Relaxed crystal structures

Zn2SnSiN4 (Pc), relaxed in r2SCAN+rVV10:
{"group": "Pn", "cell": {"a": 6.451, "b": 5.534, "c": 5.243, "beta": 90.12}, "sites": [["Zn", "2a", 0.75, 0.321, 0.995], ["Zn", "2a", 0.4996, 0.8447, 0.9931], ["Sn", "2a", 0.2466, 0.3301, 0.9942], ["Si", "2a", -0.0019, 0.8284, -0.0054], ["N", "2a", 0.2229, 0.6841, 0.8825], ["N", "2a", 0.7738, 0.6795, 0.8874], ["N", "2a", -0.0026, 0.1251, 0.8814], ["N", "2a", 0.4996, 0.1773, 0.8271]]}

Mg2SnSiN4 (Pc), relaxed in r2SCAN+rVV10:
{"group": "Pn", "cell": {"a": 6.625, "b": 5.594, "c": 5.232, "beta": 90.2}, "sites": [["Mg", "2a", 0.75, 0.3227, 0.992], ["Mg", "2a", 0.4978, 0.845, 0.9903], ["Sn", "2a", 0.2454, 0.3273, 0.9955], ["Si", "2a", -0.0022, 0.8252, 0.999], ["N", "2a", 0.2188, 0.6811, 0.8913], ["N", "2a", 0.7764, 0.6841, 0.8904], ["N", "2a", 0.0001, 0.1225, 0.8912], ["N", "2a", 0.4955, 0.183, 0.8323]]}

Ca2SnON2 (P-3m1), relaxed in r2SCAN+rVV10:
{"group": "P-3m1", "cell": {"a": 3.321, "c": 8.267}, "sites": [["Sn", "1a", 0, 0, 0], ["N", "2d", "1/3", "2/3", 0.1446], ["Ca", "2d", "1/3", "2/3", 0.6686], ["O", "1b", 0, 0, 0.5]]}

CaMgSn2N4 (R-3m), relaxed in r2SCAN+rVV10:
{"group": "R-3m", "cell": {"a": 3.229, "c": 31.99}, "sites": [["Ca", "3a", 0, 0, 0], ["Mg", "3b", 0, 0, 0.5], ["Sn", "6c", 0, 0, 0.2466], ["N", "6c", 0, 0, 0.1251], ["N", "6c", 0, 0, 0.3822]]}

Zn3SnPN5 (P21), relaxed in r2SCAN+rVV10:
{"group": "P2_1", "cell": {"a": 5.486, "b": 5.211, "c": 8.486, "beta": 109.15}, "sites": [["P", "2a", 0.7256, 0, 0.3047], ["Sn", "2a", 0.1349, 0.0029, 0.1138], ["Zn", "2a", 0.5203, -0.006, 0.8966], ["Zn", "2a", 0.9434, -0.0061, 0.6781], ["Zn", "2a", 0.3391, -0.002, 0.5116], ["N", "2a", 0.7208, 0.3131, 0.2975], ["N", "2a", 0.1273, 0.3959, 0.1084], ["N", "2a", 0.4968, 0.3848, 0.8711], ["N", "2a", 0.9867, 0.3848, 0.6923], ["N", "2a", 0.336, 0.3854, 0.533]]}

MgZn2SnPN5 (P21), relaxed in r2SCAN+rVV10:
{"group": "P2_1", "cell": {"a": 5.493, "b": 5.232, "c": 8.56, "beta": 109.07}, "sites": [["P", "2a", 0.7248, 0, 0.3072], ["Sn", "2a", 0.132, 0.0024, 0.1156], ["Mg", "2a", 0.518, 0.9923, 0.8935], ["Zn", "2a", 0.9419, 0.9917, 0.6768], ["Zn", "2a", 0.3365, 0.9957, 0.5091], ["N", "2a", 0.7253, 0.3104, 0.3034], ["N", "2a", 0.1223, 0.3944, 0.1074], ["N", "2a", 0.4972, 0.3908, 0.8686], ["N", "2a", 0.9889, 0.3818, 0.6926], ["N", "2a", 0.3364, 0.3821, 0.5322]]}

Zn5Sn2Si3N10 (I-4), relaxed in r2SCAN+rVV10:
{"group": "I-4", "cell": {"a": 10.163, "c": 8.801}, "sites": [["Si", "2a", 0, 0, 0], ["Si", "2d", 0, 0.5, 0.75], ["Si", "8g", 0.0958, 0.196, 0.2425], ["Sn", "8g", 0.201, 0.403, -0.0005], ["Zn", "2b", 0, 0, 0.5], ["Zn", "2c", 0, 0.5, 0.25], ["Zn", "8g", 0.2053, 0.3978, 0.4983], ["Zn", "8g", 0.0983, 0.1977, 0.758], ["N", "8g", 0.1267, 0.0625, 0.1181], ["N", "8g", 0.5501, 0.8659, 0.1392], ["N", "8g", 0.9469, 0.6663, 0.1349], ["N", "8g", 0.3478, 0.4651, 0.14], ["N", "8g", 0.7398, 0.2699, 0.1431]]}

Zn12Sn5Si7N24 (P1), relaxed in r2SCAN:
{"group": "P1", "cell": {"a": 8.462, "b": 7.572, "c": 9.934, "alpha": 87.68, "beta": 82.41, "gamma": 118.05}, "sites": [["Zn", "1a", 0.395, 0.36, 0.355], ["Zn", "1a", 0.0614, 0.6973, 0.6918], ["Zn", "1a", 0.7317, 0.0261, 0.031], ["Zn", "1a", 0.783, 0.9841, 0.4729], ["Zn", "1a", 0.4424, 0.3135, 0.8126], ["Zn", "1a", 0.1075, 0.6363, 0.1464], ["Zn", "1a", 0.0554, 0.4508, 0.4436], ["Zn", "1a", 0.7198, 0.7848, 0.7855], ["Zn", "1a", 0.3815, 0.1202, 0.1185], ["Zn", "1a", 0.79, 0.7326, 0.2203], ["Zn", "1a", 0.4517, 0.0573, 0.5532], ["Zn", "1a", 0.115, 0.3865, 0.8944], ["Sn", "1a", 0.7224, 0.5275, 0.5267], ["Sn", "1a", 0.3923, 0.8665, 0.8617], ["Sn", "1a", 0.1114, 0.1453, 0.642], ["Sn", "1a", 0.7761, 0.4762, 0.9755], ["Sn", "1a", 0.4423, 0.8086, 0.3089], ["Si", "1a", 0.0591, 0.1962, 0.1945], ["Si", "1a", 0.7305, 0.2745, 0.2742], ["Si", "1a", 0.3917, 0.6139, 0.6122], ["Si", "1a", 0.0595, 0.95, 0.9529], ["Si", "1a", 0.1129, 0.9027, 0.387], ["Si", "1a", 0.7791, 0.228, 0.7262], ["Si", "1a", 0.4338, 0.5531, 0.0621], ["N", "1a", 0.9671, 0.353, 0.2556], ["N", "1a", 0.6291, 0.7168, 0.5993], ["N", "1a", 0.2946, 0.0501, 0.9357], ["N", "1a", 0.252, 0.0937, 0.4779], ["N", "1a", 0.9185, 0.4265, 0.8118], ["N", "1a", 0.5784, 0.7494, 0.1472], ["N", "1a", 0.3275, 0.5581, 0.4521], ["N", "1a", 0.9934, 0.8998, 0.7913], ["N", "1a", 0.6559, 0.2233, 0.1174], ["N", "1a", 0.968, 0.9744, 0.3147], ["N", "1a", 0.6144, 0.2733, 0.6658], ["N", "1a", 0.2806, 0.61, 0.9965], ["N", "1a", 0.0028, 0.124, 0.0313], ["N", "1a", 0.6709, 0.4543, 0.3345], ["N", "1a", 0.3299, 0.7891, 0.6727], ["N", "1a", 0.9146, 0.2052, 0.5874], ["N", "1a", 0.5753, 0.532, 0.9263], ["N", "1a", 0.2457, 0.8667, 0.2538], ["N", "1a", 0.2988, 0.3288, 0.1751], ["N", "1a", 0.9985, 0.6797, 0.5004], ["N", "1a", 0.6687, 0.0097, 0.8418], ["N", "1a", 0.6173, 0.0554, 0.3876], ["N", "1a", 0.2829, 0.3913, 0.7238], ["N", "1a", 0.9512, 0.7208, 0.0565]]}

Zn12Sn5Si7N24 (C2), relaxed in r2SCAN:
{"group": "C2", "cell": {"a": 14.424, "b": 8.834, "c": 9.128, "beta": 108.44}, "sites": [["Si", "2a", 0, 0, 0], ["Si", "4c", 0.1629, 0.2431, 0.0841], ["Si", "4c", 0.1661, 0.2504, 0.5847], ["Si", "4c", 0.4982, 0.2574, 0.2422], ["Sn", "2b", 0, -0.0004, 0.5], ["Sn", "4c", 0.3351, -0.0001, 0.1664], ["Sn", "4c", 0.333, 0.0009, 0.6677], ["Zn", "2a", 0, 0.4994, 0], ["Zn", "2b", 0, 0.5057, 0.5], ["Zn", "4c", 0.3335, 0.4988, 0.1607], ["Zn", "4c", 0.336, 0.4993, 0.6728], ["Zn", "4c", 0.1644, 0.7572, 0.0821], ["Zn", "4c", 0.1669, 0.7511, 0.5827], ["Zn", "4c", 0.4999, 0.7423, 0.2458], ["N", "4c", 0.0842, 0.1184, 0.9476], ["N", "4c", 0.0943, 0.1364, 0.4355], ["N", "4c", 0.4264, 0.1393, 0.0979], ["N", "4c", 0.4267, 0.1447, 0.6075], ["N", "4c", 0.7598, 0.1396, 0.2634], ["N", "4c", 0.759, 0.1359, 0.7667], ["N", "4c", 0.9368, 0.8811, 0.8434], ["N", "4c", 0.9237, 0.8641, 0.321], ["N", "4c", 0.2632, 0.857, 0.9914], ["N", "4c", 0.2583, 0.8645, 0.4864], ["N", "4c", 0.5907, 0.8609, 0.157], ["N", "4c", 0.5894, 0.8616, 0.6563]]}

Zn12Sn5Si7N24 (P1), relaxed in r2SCAN+rVV10:
{"group": "P1", "cell": {"a": 8.442, "b": 7.556, "c": 9.911, "alpha": 87.69, "beta": 82.43, "gamma": 118.05}, "sites": [["Zn", "1a", 0.395, 0.36, 0.355], ["Zn", "1a", 0.061, 0.6972, 0.6919], ["Zn", "1a", 0.7314, 0.0259, 0.0311], ["Zn", "1a", 0.7827, 0.9837, 0.473], ["Zn", "1a", 0.4421, 0.3133, 0.8127], ["Zn", "1a", 0.1071, 0.6362, 0.1465], ["Zn", "1a", 0.0552, 0.4507, 0.4433], ["Zn", "1a", 0.7196, 0.7845, 0.7854], ["Zn", "1a", 0.3815, 0.1202, 0.1185], ["Zn", "1a", 0.7897, 0.7328, 0.2206], ["Zn", "1a", 0.4513, 0.0574, 0.5534], ["Zn", "1a", 0.1145, 0.3863, 0.8945], ["Sn", "1a", 0.722, 0.5274, 0.5268], ["Sn", "1a", 0.392, 0.8664, 0.8618], ["Sn", "1a", 0.1112, 0.1452, 0.642], ["Sn", "1a", 0.7759, 0.4761, 0.9756], ["Sn", "1a", 0.442, 0.8085, 0.309], ["Si", "1a", 0.0589, 0.1963, 0.1946], ["Si", "1a", 0.7302, 0.2746, 0.2743], ["Si", "1a", 0.3913, 0.6139, 0.6123], ["Si", "1a", 0.0591, 0.9501, 0.953], ["Si", "1a", 0.1127, 0.9026, 0.387], ["Si", "1a", 0.7789, 0.2278, 0.7261], ["Si", "1a", 0.4337, 0.553, 0.062], ["N", "1a", 0.9671, 0.3535, 0.2558], ["N", "1a", 0.6291, 0.7172, 0.5994], ["N", "1a", 0.2945, 0.0505, 0.9358], ["N", "1a", 0.2522, 0.094, 0.4778], ["N", "1a", 0.9187, 0.4267, 0.8117], ["N", "1a", 0.5787, 0.7496, 0.1472], ["N", "1a", 0.327, 0.5576, 0.452], ["N", "1a", 0.9929, 0.8993, 0.7911], ["N", "1a", 0.6554, 0.2228, 0.1173], ["N", "1a", 0.9674, 0.9743, 0.3149], ["N", "1a", 0.6137, 0.273, 0.666], ["N", "1a", 0.28, 0.6099, 0.9966], ["N", "1a", 0.0024, 0.1243, 0.0312], ["N", "1a", 0.6706, 0.4547, 0.3343], ["N", "1a", 0.3295, 0.7894, 0.6726], ["N", "1a", 0.9144, 0.2054, 0.587], ["N", "1a", 0.5752, 0.5322, 0.926], ["N", "1a", 0.2455, 0.8667, 0.2535], ["N", "1a", 0.2988, 0.3286, 0.1752], ["N", "1a", 0.9985, 0.6795, 0.5005], ["N", "1a", 0.6687, 0.0095, 0.8419], ["N", "1a", 0.6171, 0.0555, 0.388], ["N", "1a", 0.2826, 0.3914, 0.7241], ["N", "1a", 0.9509, 0.7208, 0.0567]]}

Zn2SnSiN4 (Pna21), relaxed in r2SCAN+rVV10:
{"group": "Pna2_1", "cell": {"a": 11.065, "b": 6.451, "c": 5.241}, "sites": [["Zn", "4a", 0.1616, -0.0014, 0.995], ["Zn", "4a", 0.4226, 0.7407, 0.9943], ["Sn", "4a", 0.164, 0.495, 0.9961], ["Si", "4a", 0.4139, 0.2482, 0.9954], ["N", "4a", 0.3411, 0.4712, 0.8823], ["N", "4a", 0.3402, 0.0221, 0.8895], ["N", "4a", 0.0623, 0.245, 0.8824], ["N", "4a", 0.0886, 0.7487, 0.828]]}

Zn2SnGeN4 (Pna21), relaxed in r2SCAN+rVV10:
{"group": "Pna2_1", "cell": {"a": 11.253, "b": 6.546, "c": 5.328}, "sites": [["Zn", "4a", 0.169, 0.5042, 0.992], ["Zn", "4a", 0.4125, 0.7498, 0.993], ["Sn", "4a", 0.4163, 0.2564, 0.9924], ["Ge", "4a", 0.1677, 0.0031, 0.9933], ["N", "4a", 0.0905, 0.2395, 0.8756], ["N", "4a", 0.0885, 0.7682, 0.8808], ["N", "4a", 0.3243, 0.0016, 0.8747], ["N", "4a", 0.3327, 0.5048, 0.8411]]}
